Relaxed surfaces of Zr4N3 (C2/m)

Miller indices refer to the conventional cell with roughly a = 10.8 Å, b = 3.3 Å, c = 5.6 Å, beta = 100.7°. A slab's termination, or an adsorbate's site, needn't be the most stable one. Unless it was free, the lattice is the bulk crystal's, which may come from another functional.

A (31-1) slab with O added as an adsorbate (12 N, 1 O and 16 Zr atoms), relaxed in r2SCAN with the first 14 atoms held:
29
Lattice="6.4934 0 0 3.1621 6.4742 0 0 0 22.0508" pbc="T T F"
N 0.007 0.012 6.246
N 6.436 3.258 6.216
Zr 1.524 1.691 6.303
N 3.215 3.235 6.263
Zr 4.916 1.673 6.426
Zr 4.756 4.833 6.412
Zr 8.134 4.788 6.428
Zr 6.443 3.264 8.547
Zr 6.49 0.023 8.645
N 4.843 1.615 8.607
N 4.8 4.85 8.585
N 8.096 4.88 8.606
Zr 3.227 3.245 8.668
Zr 6.454 6.445 8.685
Zr 4.84 1.617 10.88
N 3.23 3.257 10.934
Zr 8.058 4.831 10.892
Zr 4.785 4.887 10.877
N 3.251 0.017 10.963
Zr 1.614 1.622 10.987
N 3.146 6.436 10.953
Zr 3.29 0.035 13.107
Zr 6.449 0.079 13.096
Zr 3.15 3.195 13.091
Zr 6.498 3.202 13.176
N 1.618 1.607 13.349
N 4.838 1.631 13.297
O 4.779 4.886 13.261
N 8.047 4.876 13.303

A (001) slab (9 N and 12 Zr atoms), relaxed in r2SCAN:
21
Lattice="3.2615 0 0 1.6308 5.3925 0 0 0 30.0909" pbc="T T F"
Zr 3.262 2.007 7.644
N 1.631 3.401 8.179
Zr 3.262 4.834 8.851
N 3.262 0.997 9.502
Zr 1.631 2.457 10.285
N 3.262 3.95 10.882
Zr 1.631 5.375 11.544
Zr 3.262 3.141 13.022
N 1.631 4.556 13.692
Zr 1.631 0.621 14.386
N 3.262 2.105 15.045
Zr 1.631 3.589 15.705
N 3.262 5.046 16.399
Zr 3.262 1.069 17.069
Zr 3.262 4.227 18.547
N 3.262 0.26 19.209
Zr 1.631 1.753 19.806
N 3.262 3.213 20.589
Zr 1.631 4.769 21.24
N 1.631 0.809 21.912
Zr 3.262 2.203 22.447

A (201) slab (12 N and 16 Zr atoms), relaxed in r2SCAN:
28
Lattice="3.2615 0 0 1.6308 8.4827 0 0 0 28.0986" pbc="T T F"
Zr 3.262 0.413 7.661
N 3.262 7.451 7.862
Zr 1.631 6 8.541
N 3.262 4.396 8.771
Zr 1.631 2.952 9.193
N 3.262 1.308 9.619
Zr 3.262 8.261 10.116
Zr 3.262 4.916 11.054
N 1.631 3.395 11.386
Zr 3.262 1.857 11.793
N 1.631 0.3 12.312
Zr 1.631 7.222 12.77
N 3.262 5.655 13.184
Zr 1.631 4.128 13.595
Zr 1.631 0.835 14.504
N 1.631 7.791 14.914
Zr 3.262 6.223 15.328
N 1.631 4.663 15.786
Zr 3.262 3.106 16.306
N 1.631 1.568 16.713
Zr 3.262 0.047 17.045
Zr 1.631 5.184 17.982
N 3.262 3.655 18.479
Zr 1.631 2.011 18.906
N 3.262 0.567 19.328
Zr 3.262 7.445 19.558
N 1.631 5.994 20.237
Zr 3.262 4.55 20.438

A (203) slab (21 N and 28 Zr atoms), relaxed in r2SCAN:
49
Lattice="3.2615 0 0 1.6308 18.0912 0 0 0 26.0745" pbc="T T F"
Zr 1.631 10.986 7.683
N 3.262 12.466 7.733
Zr 1.631 14.099 8.082
N 3.262 15.643 8.063
N 1.631 0.774 8.396
Zr 1.631 17.214 8.43
Zr 3.261 2.195 8.749
Zr 3.261 5.683 9.202
N 1.631 7.204 9.337
Zr 3.261 8.789 9.542
N 1.631 10.486 9.751
Zr 3.262 12.124 10.05
N 1.631 13.747 10.206
Zr 3.262 15.298 10.428
Zr 1.631 0.569 10.784
N 3.261 2.144 10.944
Zr 1.631 3.73 11.213
N 3.261 5.349 11.329
Zr 1.631 6.962 11.626
N 3.262 8.55 11.754
Zr 1.631 10.108 11.983
Zr 1.631 13.569 12.472
N 3.261 15.146 12.664
Zr 1.631 16.727 12.921
N 1.631 0.232 13.037
Zr 3.261 1.828 13.153
N 1.631 3.409 13.411
Zr 3.261 4.986 13.603
Zr 3.261 8.447 14.092
N 1.631 10.004 14.32
Zr 3.262 11.593 14.448
N 1.631 13.206 14.745
Zr 3.261 14.825 14.861
N 1.631 16.41 15.131
Zr 3.261 17.985 15.291
Zr 1.631 3.257 15.647
N 3.261 4.808 15.868
Zr 1.631 6.431 16.024
N 3.262 8.069 16.323
Zr 1.631 9.766 16.533
N 3.261 11.351 16.738
Zr 1.631 12.872 16.873
Zr 1.631 16.359 17.326
Zr 3.262 1.341 17.645
N 3.262 17.781 17.678
N 1.631 2.912 18.012
Zr 3.261 4.455 17.993
N 1.63 6.089 18.342
Zr 3.261 7.569 18.391

A (51-2) slab (21 N and 28 Zr atoms), relaxed in r2SCAN:
49
Lattice="7.2052 0 0 -2.1116 8.3437 0 0 0 25.8749" pbc="T T F"
N -0.042 6.774 7.734
Zr 5.154 7.441 7.654
N 4.371 5.526 8.039
Zr 2.086 6.201 8.045
Zr -0.663 4.837 8.342
N 1.489 4.16 8.474
Zr 3.578 3.572 8.815
Zr 0.842 2.131 9.216
N 2.924 1.469 9.271
Zr 5.014 0.689 9.515
N -0.006 0.034 9.612
Zr 0.092 7.734 9.758
N 2.214 6.94 10.115
Zr 4.342 6.28 10.326
Zr 1.48 4.832 10.768
N 3.612 4.144 10.925
Zr 5.783 3.387 11.203
N 0.745 2.727 11.351
Zr 2.93 2.063 11.493
N 5.076 1.318 11.721
Zr -0.011 0.635 11.862
Zr 2.238 7.573 12.321
N 4.352 6.884 12.514
Zr -0.706 6.136 12.826
N 1.476 5.473 12.937
Zr 3.659 4.811 13.049
N 5.805 4.063 13.361
Zr 0.715 3.373 13.554
Zr 5.076 1.968 14.012
N -0.012 1.285 14.154
Zr 2.134 0.54 14.382
N 2.207 8.22 14.524
Zr 4.375 7.56 14.672
N -0.659 6.803 14.949
Zr 1.472 6.114 15.107
Zr 5.816 4.667 15.549
N 0.739 4.006 15.76
Zr 2.861 3.212 16.117
N 5.07 2.569 16.263
Zr 0.05 1.913 16.36
N 2.141 1.133 16.604
Zr 4.222 0.472 16.659
Zr -0.625 7.374 17.06
N 1.463 6.787 17.401
Zr 3.615 6.11 17.533
Zr 0.867 4.746 17.83
N 5.787 5.421 17.836
N 2.994 4.173 18.141
Zr 5.004 3.506 18.221

A (310) slab (15 N and 20 Zr atoms), relaxed in r2SCAN:
35
Lattice="5.6149 0 0 -1.0108 7.2105 0 0 0 26.4811" pbc="T T F"
Zr 2.095 6.654 7.569
N 2.961 4.779 7.868
Zr 3.701 2.726 8.271
N 4.625 0.569 8.408
Zr 4.637 5.681 8.869
N -0.133 3.579 9.053
Zr 0.763 1.598 9.331
Zr 1.786 4.577 9.797
N 2.741 2.521 10.194
Zr 3.692 0.412 10.554
N 3.624 5.552 10.856
Zr 4.528 3.488 11.177
N -0.112 1.421 11.426
Zr -0.211 6.606 11.811
Zr 1.804 2.334 12.237
N 2.72 0.3 12.624
Zr 2.675 5.443 12.948
N 3.593 3.357 13.241
Zr 4.512 1.27 13.533
N 4.466 6.413 13.857
Zr -0.232 4.379 14.244
Zr 1.783 0.108 14.67
N 1.684 5.292 15.055
Zr 2.659 3.225 15.304
N 3.563 1.161 15.625
Zr 3.495 6.301 15.927
N 4.446 4.192 16.287
Zr -0.214 2.136 16.684
Zr 0.809 5.115 17.15
N 1.704 3.134 17.428
Zr 2.55 1.032 17.612
N 2.562 6.144 18.073
Zr 3.485 3.987 18.21
N 4.225 1.934 18.613
Zr 5.092 0.059 18.912

A (20-3) slab (18 N and 24 Zr atoms), relaxed in r2SCAN:
42
Lattice="3.2615 0 0 1.6308 16.0992 0 0 0 27.3416" pbc="T T F"
Zr 1.631 6.55 7.612
Zr 3.262 3.785 8.141
N 3.262 7.739 8.585
N 1.631 5.02 9.058
Zr 3.262 11.719 9.48
N 3.262 2.352 9.631
Zr 1.631 8.875 9.687
Zr 3.262 6.154 10.24
N 1.631 12.85 10.447
Zr 1.631 3.407 10.67
N 3.262 10.111 10.851
Zr 3.262 0.811 11.126
N 1.631 7.375 11.303
Zr 3.262 13.983 11.586
Zr 1.631 11.224 12.101
N 1.631 1.833 12.325
Zr 3.262 8.465 12.425
N 1.631 15.179 12.709
Zr 1.631 5.859 13.056
N 3.262 12.44 13.166
Zr 3.262 3.013 13.514
Zr 1.631 0.252 13.828
N 3.262 6.924 14.176
Zr 1.631 13.505 14.286
N 1.631 4.185 14.633
Zr 3.262 10.898 14.916
N 3.262 1.432 15.016
Zr 1.631 8.14 15.24
Zr 3.262 5.381 15.755
N 1.631 11.989 16.039
Zr 1.631 2.453 16.215
N 3.262 9.253 16.491
Zr 1.631 15.957 16.672
N 1.631 6.514 16.895
Zr 3.262 13.21 17.102
N 1.631 0.912 17.711
Zr 1.631 10.488 17.655
Zr 3.262 7.645 17.861
N 1.631 14.344 18.284
N 3.262 11.625 18.756
Zr 3.262 15.579 19.2
Zr 1.631 12.814 19.729

A (31-2) slab (18 N and 24 Zr atoms), relaxed in r2SCAN:
42
Lattice="7.2052 0 0 2.1409 6.9591 0 0 0 25.9891" pbc="T T F"
Zr 8.039 4.178 7.582
N 0.903 2.082 7.769
N 2.89 4.456 8.089
Zr 2.897 6.866 8.053
Zr 2.89 2.17 8.56
N 4.986 6.854 8.594
Zr 4.979 4.695 8.762
Zr 7.094 6.792 9.401
N 7.181 4.556 9.55
Zr 7.189 2.318 9.862
N 7.182 0.033 10.047
Zr 2.132 4.694 10.332
N 2.142 2.373 10.576
Zr 2.174 0.097 10.801
Zr 4.299 2.383 11.368
N 4.324 0.131 11.578
Zr 6.495 4.804 11.766
N 6.452 2.533 12.047
Zr 6.438 0.24 12.221
N 8.601 4.899 12.495
Zr 1.446 2.657 12.669
Zr 3.545 4.903 13.32
N 3.595 2.661 13.494
Zr 3.617 0.361 13.768
N 5.743 5.027 13.942
Zr 5.701 2.756 14.223
N 5.731 0.47 14.411
Zr 7.897 5.177 14.621
Zr 0.676 0.503 15.188
N 2.849 5.187 15.413
Zr 2.859 2.866 15.657
N 2.873 0.568 15.942
Zr 5.007 5.242 16.127
N 5.015 3.004 16.439
Zr 5.102 0.767 16.588
Zr 7.216 2.865 17.228
N 7.21 0.706 17.395
Zr 2.101 5.39 17.429
Zr 2.093 0.694 17.936
N 2.101 3.103 17.9
N 4.088 5.477 18.22
Zr 4.157 3.382 18.407

A (31-3) slab (21 N and 28 Zr atoms), relaxed in r2SCAN:
49
Lattice="7.281 0 0 0.0729 8.5548 0 0 0 26.5501" pbc="T T F"
Zr 6.554 1.663 7.678
N 4.509 1.123 7.981
Zr 2.396 0.657 8.338
N 0.13 8.516 8.533
Zr 1.38 3.601 9.083
Zr 5.223 7.957 9.157
N 3.046 7.361 9.325
N 6.612 2.95 9.391
Zr 0.965 6.81 9.634
Zr 4.466 2.452 9.796
N 2.224 1.86 10.139
Zr 0.061 1.145 10.613
Zr 3.582 5.565 10.577
N 5.102 0.642 10.935
N 1.441 4.928 10.904
Zr 2.952 0.017 11.322
Zr 6.579 4.254 11.268
N 4.41 3.723 11.709
Zr 2.205 3.126 12.039
Zr 5.806 7.367 12.194
N 7.295 2.513 12.451
N 3.662 6.733 12.541
Zr 5.164 1.836 12.811
Zr 1.481 6.116 12.91
N 6.574 5.54 13.275
Zr 4.387 4.963 13.64
Zr 0.631 0.688 13.739
N 2.206 4.346 14.009
N 5.781 0.011 14.1
Zr 0.062 3.713 14.356
Zr 3.663 7.953 14.511
N 1.458 7.356 14.841
Zr 2.843 2.507 15.228
Zr 6.569 6.825 15.282
N 0.693 1.882 15.615
N 4.427 6.151 15.646
Zr 5.734 1.38 15.937
Zr 2.286 5.514 15.974
N 3.571 0.664 16.411
Zr 1.329 0.072 16.754
Zr 4.903 4.269 16.916
N 2.822 3.718 17.225
N 6.537 8.129 17.159
Zr 0.645 3.122 17.393
Zr 4.488 7.478 17.467
N 5.738 2.563 18.017
Zr 3.399 1.868 18.212
N 1.286 1.401 18.569
Zr 6.522 0.862 18.872
